Relaxed structures from a DFT study of a free-standing (-101) film of 8 cation layers cut from monoclinic (P21/c) HfO2; at +3% biaxial strain, bare

They can include metastable forms, forms that only their symmetry keeps from distorting, and reference structures, such as a clean host or a free molecule. Many lattices were held, and may come from another functional. Learned potentials proposed many of the starting structures, and made any amorphous part.

A bulk crystal (HfO2), relaxed in r2SCAN+rVV10 with the lattice of the film's plane held:
{"group": "P2_1/c", "cell": {"a": 5.025, "b": 5.338, "c": 5.254, "beta": 95.8}, "sites": [["Hf", "4e", 0.2757, 0.0403, 0.2117], ["O", "4e", 0.0794, 0.1537, 0.8364], ["O", "4e", 0.4472, 0.739, 0.9792]]}

A film (16 Hf and 32 O atoms), relaxed in r2SCAN+rVV10:
48
Lattice="5.3384 0 0 0 6.8936 0 0 0 28.4" pbc="T T F"
O 2.74 4.449 6.988
O 1.375 0.744 7.494
O 3.87 1.054 7.814
Hf 2.471 2.639 7.849
Hf 2.674 6.189 7.962
O 0.582 2.888 8.545
Hf 0.108 0.827 9.201
O 1.202 5.706 9.318
O 3.203 3.376 9.475
O 4.028 6.007 9.521
Hf 5.124 4.137 9.915
O 2.007 0.99 10.264
O 4.804 1.989 10.739
Hf 2.444 5.946 11.199
O 1.358 3.968 11.285
Hf 2.903 2.39 11.517
O 3.953 4.444 11.647
O 0.751 6.194 12.268
O 3.396 0.357 12.384
O 1.317 2.161 13.106
Hf 0.206 4.143 13.097
O 4.071 2.607 13.402
Hf 5.152 0.663 13.487
O 1.952 4.403 14.134
O 4.623 5.519 14.268
Hf 2.483 2.365 14.913
O 1.402 0.421 14.997
O 3.986 0.867 15.293
Hf 2.876 5.778 15.303
O 0.727 2.67 16.015
O 3.422 3.726 16.131
O 1.285 5.477 16.753
Hf 0.234 0.638 16.882
O 4.027 5.954 17.115
Hf 5.114 3.975 17.201
O 2.135 1.039 17.662
O 4.676 2.038 18.135
Hf 2.455 5.785 18.486
O 1.36 3.915 18.879
O 0.533 6.545 18.924
O 3.872 4.215 19.082
Hf 2.779 2.201 19.199
O 3.253 0.14 19.856
Hf 0.006 3.733 20.438
Hf 5.141 0.389 20.551
O 1.202 1.974 20.585
O 4.046 2.284 20.906
O 0.074 5.472 21.412
